Relaxed surfaces of Na2Zr7N10 (C2/m)

Miller indices refer to the conventional cell with roughly a = 16.9 Å, b = 3.2 Å, c = 9.7 Å, beta = 96.6°. A slab's termination, or an adsorbate's site, needn't be the most stable one. Unless it was free, the lattice is the bulk crystal's, which may come from another functional.

A (001) slab (20 N, 4 Na and 14 Zr atoms), relaxed in r2SCAN:
38
Lattice="3.2394 0 0 -1.6197 8.448 0 0 0 32.4254" pbc="T T F"
N 1.62 5.95 7.585
Zr 0 4.649 7.836
Na 0 1.39 8.374
N 1.62 3.22 8.361
Zr 1.62 6.902 9.398
N 0 8.219 9.366
N 0 5.13 9.999
Zr 1.62 3.564 10.354
N 0 2.115 11.009
Zr 1.62 0.519 11.373
N 1.62 7.412 11.743
Zr 0 5.886 12.366
N 1.62 4.395 12.664
Zr 0 2.663 13.327
N 1.62 1.358 13.395
Na 1.62 8.151 14.271
N 0 6.308 14.374
Zr 1.62 5.061 15.097
N 0 3.534 15.235
N 1.62 4.914 17.19
Zr 0 3.387 17.329
N 1.62 2.14 18.052
Na 0 0.297 18.155
N 0 7.09 19.03
Zr 1.62 5.785 19.098
N 0 4.053 19.762
Zr 1.62 2.562 20.06
N 0 1.036 20.682
Zr 0 7.929 21.053
N 1.62 6.333 21.416
Zr 0 4.884 22.071
N 1.62 3.318 22.427
Zr 0 1.546 23.027
N 1.62 0.229 23.06
N 0 5.228 24.065
Na 1.62 7.058 24.051
Zr 1.62 3.799 24.59
N 0 2.498 24.841

A (51-1) slab (50 N, 10 Na and 35 Zr atoms), relaxed in r2SCAN:
95
Lattice="10.2842 0 0 3.4729 11.1756 0 0 0 24.7691" pbc="T T F"
N 2.329 4.387 7.431
N 3.433 1.175 7.53
Na 5.463 10.412 7.463
N 9.175 3.283 7.601
Na 8.357 0.961 7.684
Zr 3.144 6.316 7.672
N 4.481 8.086 7.737
Zr 3.974 3.12 7.828
N 5.328 5.213 7.792
Zr 5.065 0.069 7.893
Zr 7.327 3.973 7.891
Zr 10.572 4.792 7.919
N 11.369 6.907 7.919
Zr 6.334 7.169 7.873
N 7.607 9.111 7.938
N 6.139 2.12 7.987
N 8.363 6.091 7.98
Zr 9.61 8.091 7.959
N 10.393 10.014 7.991
N 3.302 6.353 9.735
Zr 4.156 8.485 9.824
N 4.246 3.223 9.893
Na 2.758 1.279 9.975
N 10.361 5.071 9.985
N 6.315 7.23 9.974
Zr 7.296 9.282 10.044
Zr 10.778 10.142 10.029
N 5.095 0.008 10.08
Zr 6.118 2.046 10.088
Na 9.481 2.771 10.113
N 7.186 4.084 10.087
Zr 5.003 5.145 10.093
Zr 8.465 5.94 10.113
N 9.484 8.022 10.115
N 5.442 10.164 10.097
Zr 11.612 6.869 10.203
N 7.963 0.897 10.321
N 12.447 8.931 10.317
N 4.371 8.362 12.097
N 5.374 5.226 12.164
Zr 5.163 10.442 12.237
Na 3.809 3.302 12.316
N 8.23 6.107 12.347
N 11.341 7.145 12.311
N 7.406 9.24 12.297
Zr 4.89 0.09 12.366
Zr 8.295 0.946 12.381
N 6.135 2.014 12.422
Zr 7.183 4.061 12.385
Zr 6.071 7.175 12.388
Zr 9.476 8.032 12.403
N 3.025 0.976 12.458
Na 10.556 4.819 12.453
Zr 12.676 8.855 12.532
N 10.433 10.057 12.472
N 8.992 2.895 12.606
N 13.468 10.936 12.672
N 6.402 7.225 14.448
N 5.392 10.367 14.452
Zr 2.753 1.253 14.566
N 4.882 0.1 14.655
Zr 5.9 2.182 14.656
Zr 9.363 2.976 14.677
N 7.179 4.038 14.682
Na 4.885 5.35 14.656
Zr 8.248 6.075 14.681
N 9.27 8.114 14.689
N 12.396 9.133 14.672
Zr 7.061 9.156 14.74
Zr 10.542 10.016 14.725
N 8.051 0.891 14.795
N 4.005 3.051 14.784
Na 11.608 6.843 14.794
N 10.12 4.899 14.876
Zr 3.398 10.812 14.945
N 0.78 1.769 15.034
Zr 4.756 0.031 16.811
N 6.003 2.031 16.789
N 8.227 6.002 16.782
N 7.446 9.283 16.778
N 10.231 10.186 16.831
Zr 8.032 0.953 16.896
N 2.997 1.214 16.85
Zr 3.794 3.33 16.85
Zr 7.039 4.149 16.878
Zr 10.392 5.002 16.941
Zr 9.3 8.053 16.876
N 9.885 0.035 17.032
N 9.038 2.909 16.977
Zr 0.937 1.806 17.097
Na 6.009 7.161 17.085
N 5.191 4.839 17.168
N 10.932 6.946 17.24
N 1.753 3.735 17.338
Na 12.376 8.885 17.306
